Relaxed structures: In(101) on CaO(001) (rock salt structure)

The metal film is strained to fit the substrate, and the learned potential PET-MAD placed it. DFT then relaxed the substrate's upper half and the film's two nearest planes, with the rest of the film rigid.

The strained film alone (48 In atoms), relaxed in r2SCAN+rVV10:
48
Lattice="-6.7596 6.7596 0 -10.1394 -6.7596 0 0 0 29.3119" pbc="T T F"
In -7.727 -5.145 15.782
In -9.966 -2.836 15.794
In -15.074 -1.789 15.761
In -6.905 -1.757 15.796
In -3.679 -0.782 15.771
In -12.104 -0.508 15.772
In -0.587 0.307 15.797
In -9.029 0.621 15.785
In -5.84 1.531 15.764
In -2.782 2.578 15.803
In -11.324 2.805 15.805
In -8.037 3.815 15.8
In -11.098 -4.367 18.424
In -8.075 -3.172 18.438
In -13.323 -2.095 18.401
In -4.935 -2.109 18.404
In -1.793 -1.002 18.442
In -10.298 -0.906 18.383
In -15.598 0.152 18.422
In -7.161 0.18 18.418
In -4.033 1.234 18.415
In -12.575 1.344 18.405
In -9.42 2.429 18.417
In -6.258 3.525 18.396
In -9.187 -4.741 20.96
In -6.089 -3.615 20.96
In -11.44 -2.488 20.96
In -8.342 -1.361 20.96
In -13.693 -0.235 20.96
In -5.244 -0.235 20.96
In -10.595 0.892 20.96
In -2.146 0.892 20.96
In -7.497 2.018 20.96
In -4.399 3.145 20.96
In -9.75 4.272 20.96
In -6.652 5.398 20.96
In -10.374 -6.097 23.659
In -12.627 -3.844 23.659
In -9.529 -2.718 23.659
In -14.88 -1.591 23.659
In -6.43 -1.591 23.659
In -11.782 -0.464 23.659
In -3.332 -0.464 23.659
In -8.684 0.662 23.659
In -14.035 1.789 23.659
In -5.585 1.789 23.659
In -10.937 2.915 23.659
In -7.839 4.042 23.659

The substrate's slab alone (40 Ca and 40 O atoms), relaxed in r2SCAN+rVV10:
80
Lattice="-6.7596 6.7596 0 -10.1394 -6.7596 0 0 0 29.3119" pbc="T T F"
Ca -8.45 -5.07 5.5
O -10.139 -3.381 5.522
O -6.76 -3.38 5.522
Ca -11.829 -1.69 5.5
Ca -8.45 -1.69 5.5
Ca -5.07 -1.69 5.5
O -13.519 -0.001 5.522
O -10.139 -0.001 5.522
O -6.76 -0.001 5.522
O -3.38 -0.001 5.522
O 0 -0.001 5.522
Ca -11.829 1.689 5.5
Ca -8.45 1.689 5.5
Ca -5.07 1.689 5.5
Ca -1.69 1.689 5.5
O -10.139 3.379 5.522
O -6.76 3.379 5.522
O -3.38 3.379 5.522
Ca -8.45 5.069 5.5
Ca -5.07 5.069 5.5
O -8.45 -5.07 7.859
Ca -10.139 -3.38 7.859
Ca -6.76 -3.38 7.859
O -11.829 -1.69 7.859
O -8.45 -1.69 7.859
O -5.07 -1.69 7.859
Ca -13.519 0 7.859
Ca -10.139 0 7.859
Ca -6.76 0 7.859
Ca -3.38 0 7.859
Ca 0 0 7.859
O -11.829 1.69 7.859
O -8.45 1.69 7.859
O -5.07 1.69 7.859
O -1.69 1.69 7.859
Ca -10.139 3.38 7.859
Ca -6.76 3.38 7.859
Ca -3.38 3.38 7.859
O -8.45 5.07 7.859
O -5.07 5.07 7.859
Ca -8.45 -5.07 10.257
O -10.139 -3.38 10.268
O -6.76 -3.38 10.268
Ca -11.829 -1.69 10.257
Ca -8.45 -1.69 10.257
Ca -5.07 -1.69 10.257
O -13.519 0 10.268
O -10.139 0 10.268
O -6.76 0 10.268
O -3.38 0 10.268
O 0 0 10.268
Ca -11.829 1.69 10.257
Ca -8.45 1.69 10.257
Ca -5.07 1.69 10.257
Ca -1.69 1.69 10.257
O -10.139 3.38 10.268
O -6.76 3.38 10.268
O -3.38 3.38 10.268
Ca -8.45 5.07 10.257
Ca -5.07 5.07 10.257
O -8.45 -5.07 12.596
Ca -10.139 -3.38 12.62
Ca -6.76 -3.38 12.62
O -11.829 -1.69 12.596
O -8.45 -1.69 12.596
O -5.07 -1.69 12.596
Ca -13.519 0 12.62
Ca -10.139 0 12.62
Ca -6.76 0 12.62
Ca -3.38 0 12.62
Ca 0 0 12.62
O -11.829 1.69 12.596
O -8.45 1.69 12.596
O -5.07 1.69 12.596
O -1.69 1.69 12.596
Ca -10.139 3.38 12.62
Ca -6.76 3.38 12.62
Ca -3.38 3.38 12.62
O -8.45 5.07 12.596
O -5.07 5.069 12.596

The strained film alone (48 In atoms), relaxed in r2SCAN+rVV10:
48
Lattice="-6.7596 6.7596 0 -10.1394 -6.7596 0 0 0 29.3119" pbc="T T F"
In -10.134 -3.354 15.09
In -7.036 -2.227 15.09
In -12.387 -1.101 15.09
In -3.938 -1.101 15.09
In -9.289 0.026 15.09
In -0.84 0.026 15.09
In -14.64 1.152 15.09
In -6.191 1.152 15.09
In -11.542 2.279 15.09
In -3.093 2.279 15.09
In -8.444 3.406 15.09
In -5.346 4.532 15.09
In -11.374 -4.674 17.754
In -8.276 -3.547 17.754
In -13.628 -2.421 17.754
In -5.178 -2.421 17.754
In -10.529 -1.294 17.754
In -2.08 -1.294 17.754
In -15.881 -0.168 17.754
In -7.431 -0.168 17.754
In -12.783 0.959 17.754
In -4.333 0.959 17.754
In -9.685 2.085 17.754
In -6.586 3.212 17.754
In -9.438 -4.958 20.305
In -6.34 -3.831 20.305
In -11.691 -2.705 20.305
In -8.593 -1.578 20.305
In -13.944 -0.452 20.305
In -5.495 -0.452 20.305
In -10.846 0.675 20.305
In -2.397 0.675 20.305
In -7.748 1.802 20.305
In -4.65 2.928 20.305
In -10.001 4.055 20.305
In -6.903 5.181 20.305
In -9.78 -2.934 23.004
In -6.681 -1.808 23.004
In -12.033 -0.681 23.004
In -3.583 -0.681 23.004
In -8.935 0.445 23.004
In -0.485 0.445 23.004
In -14.286 1.572 23.004
In -5.836 1.572 23.004
In -11.188 2.699 23.004
In -2.738 2.699 23.004
In -8.09 3.825 23.004
In -4.992 4.952 23.004
